Relaxed structures: In0.6875Al0.3125As0.9375Sb0.0625/In0.3125Al0.6875As on InP(001)

Each layer is strained to the substrate's lattice, and an alloy is one quasirandom cell.

A superlattice of the two layers (Al21As46In27Sb2), relaxed in r2SCAN:
96
Lattice="8.3226 0 0 0 8.3226 0 0 0 35.3286" pbc="T T T"
In 0.116 8.304 0.62
Al 4.022 8.309 0.677
In 0.025 4.179 0.768
In 4.125 4.178 0.84
Sb 6.166 0.019 2.158
As 2.156 8.303 2.241
As 6.27 4.145 2.33
As 2.042 4.173 2.4
In 2.064 2.032 3.875
In 6.269 2.107 3.942
In 6.27 6.216 3.883
In 2.064 6.286 3.902
As 4.15 2.087 5.437
As 4.181 6.235 5.403
As 0.019 1.979 5.528
As 8.309 6.345 5.495
In 4.181 4.178 6.973
In 8.307 4.178 6.975
In 4.192 8.306 6.961
Al 8.3 8.306 6.96
As 1.983 8.219 8.37
As 6.346 0 8.468
As 2.09 4.264 8.493
As 6.235 4.159 8.59
Al 6.247 2.042 9.873
In 2.072 2.051 9.855
Al 2.071 6.272 9.856
Al 6.249 6.279 9.871
As 0.008 6.243 11.195
As 4.15 6.347 11.213
As 4.253 1.98 11.303
As 8.224 2.081 11.289
In 4.192 4.184 12.744
Al 4.1 8.305 12.705
In 8.294 4.187 12.81
In 0.057 8.299 12.8
As 2.218 0.011 14.257
As 2.103 4.152 14.29
As 6.223 4.182 14.376
Sb 6.116 8.297 14.354
In 2.137 6.24 15.83
In 2.139 2.085 15.869
In 6.202 2.165 16.006
In 6.198 6.153 16.051
As 0.048 2.081 17.432
As 0.075 6.243 17.415
As 4.124 2.2 17.583
As 4.087 6.121 17.567
In 0.072 4.173 18.986
Al 4.108 4.172 19.036
In 0.046 8.313 18.979
In 4.126 8.313 18.99
As 6.166 4.256 20.382
As 6.251 8.233 20.476
As 2.082 0.006 20.617
As 2.175 4.155 20.564
Al 6.235 6.223 21.846
Al 2.095 2.089 21.934
In 6.235 2.106 21.884
Al 2.095 6.233 21.916
As 4.193 6.242 23.243
As 8.299 6.23 23.225
As 0.088 2.085 23.351
As 4.079 2.079 23.371
Al 4.172 4.194 24.631
Al 8.316 4.192 24.627
Al 4.173 8.288 24.639
Al 8.315 8.287 24.635
As 2.081 4.273 25.921
As 6.234 -0.001 26.019
As 6.245 4.161 25.991
As 2.09 8.214 25.95
In 2.095 2.098 27.377
Al 6.23 2.096 27.375
Al 2.091 6.226 27.372
Al 6.231 6.227 27.364
As 4.156 6.145 28.724
As 0.004 6.234 28.665
As 8.219 2.086 28.786
As 4.268 2.176 28.846
Al 4.172 4.2 30.238
In 4.159 8.285 30.247
In 8.309 4.201 30.302
In 0 8.281 30.277
As 2.208 4.169 31.725
As 6.109 4.284 31.734
As 6.228 8.206 31.806
As 2.091 8.321 31.839
Al 2.121 2.116 33.116
Al 2.117 6.212 33.128
In 6.185 2.095 33.182
Al 6.189 6.233 33.212
As 0.02 6.187 34.422
As 0.12 2.134 34.492
As 4.117 6.299 34.586
As 4.017 2.026 34.656
